Relaxed surfaces of TaNiCu2Te4 (Fmm2)

Miller indices refer to the conventional cell with roughly a = 8.3 Å, b = 8.3 Å, c = 11.4 Å. A slab's termination, or an adsorbate's site, needn't be the most stable one. Unless it was free, the lattice is the bulk crystal's, which may come from another functional.

A (001) slab (8 Cu, 4 Ni, 4 Ta and 16 Te atoms, net moment 3.6 μB), relaxed in r2SCAN+rVV10 with the first 16 atoms held:
32
Lattice="5.8523 0 0 -0.0833 11.7111 0 0 0 25.1577" pbc="T T F"
Ta 0.018 0.019 10.224
Cu 5.817 2.935 10.225
Cu 2.893 5.841 10.223
Ta -0.024 5.874 10.224
Cu 5.775 8.791 10.225
Cu 2.852 11.697 10.223
Te 1.52 1.531 11.755
Te 4.341 4.375 11.79
Te 1.479 7.386 11.755
Te 4.3 10.231 11.79
Ni 2.92 2.939 13.368
Ni 2.878 8.795 13.368
Te 4.548 1.478 14.593
Te 1.45 4.559 14.592
Te 4.506 7.334 14.593
Te 1.408 10.414 14.592
Ni 0.037 0.038 7.836
Ni -0.005 5.893 7.836
Te 4.241 1.599 8.673
Te 1.567 4.255 8.674
Te 4.2 7.454 8.673
Te 1.525 10.111 8.674
Cu 3.014 0.1 16.168
Cu 0.08 3.016 16.166
Ta 3.023 3.043 16.153
Cu 2.973 5.956 16.168
Cu 0.039 8.872 16.166
Ta 2.981 8.899 16.153
Te 1.545 1.558 17.716
Te 4.51 4.543 17.692
Te 1.504 7.413 17.716
Te 4.468 10.399 17.692

A (111) slab (4 Cu, 2 Ni, 2 Ta and 8 Te atoms, net moment 1.2 μB), relaxed in r2SCAN+rVV10 with the first 5 atoms held:
16
Lattice="5.8523 0 0 -2.8 6.5578 0 0 0 24.9001" pbc="T T F"
Te 4.383 2.037 10.76
Ni 2.961 4.079 11.376
Te -1.263 5.815 12.166
Cu 0.006 1.246 12.734
Te 1.562 3.232 13.342
Cu 3.192 5.089 7.936
Te 1.485 0.6 8.028
Te 1.393 4.358 9.476
Cu 0.115 6.547 10.097
Ta 2.994 6.485 10.129
Ni 1.583 0.349 14.705
Te 4.36 0.358 14.672
Ta -0.01 2.473 15.312
Cu 2.985 2.541 15.344
Te -1.42 4.569 16.036
Te 1.529 1.525 17.19

A (113) slab (8 Cu, 4 Ni, 4 Ta and 16 Te atoms, net moment 3.9 μB), relaxed in r2SCAN+rVV10 with the first 15 atoms held:
32
Lattice="5.8523 0 0 2.969 10.6751 0 0 0 29.0204" pbc="T T F"
Te 1.541 5.429 11.833
Te 7.558 9.445 12.525
Ta 3.07 0.935 12.944
Cu 5.987 0.907 12.962
Te 4.573 3.042 13.381
Ni 5.972 5.108 13.942
Te 4.502 7.135 14.063
Cu 6.028 9.165 14.574
Te 1.583 0.556 15.079
Te 1.748 4.572 15.771
Cu 3.145 6.709 16.208
Ta 6.08 6.737 16.19
Te 7.583 8.844 16.627
Ni 0.161 0.235 17.188
Te 4.543 2.261 17.309
Te 1.558 5.512 7.638
Te 4.626 3.564 9.256
Ni 1.276 3.802 9.683
Ta 3.128 5.706 9.704
Cu 5.914 5.946 9.709
Te 4.442 7.992 9.741
Te 1.501 1.337 10.776
Cu 3.113 3.359 11.323
Ni 5.414 9.723 11.264
Cu 6.076 4.289 17.842
Te 4.602 6.363 18.315
Te 4.782 10.323 18.998
Ta 6.111 1.873 19.445
Cu 3.161 1.834 19.46
Te 1.752 3.963 19.902
Cu 3.021 10.275 20.735
Te 4.572 1.475 21.604
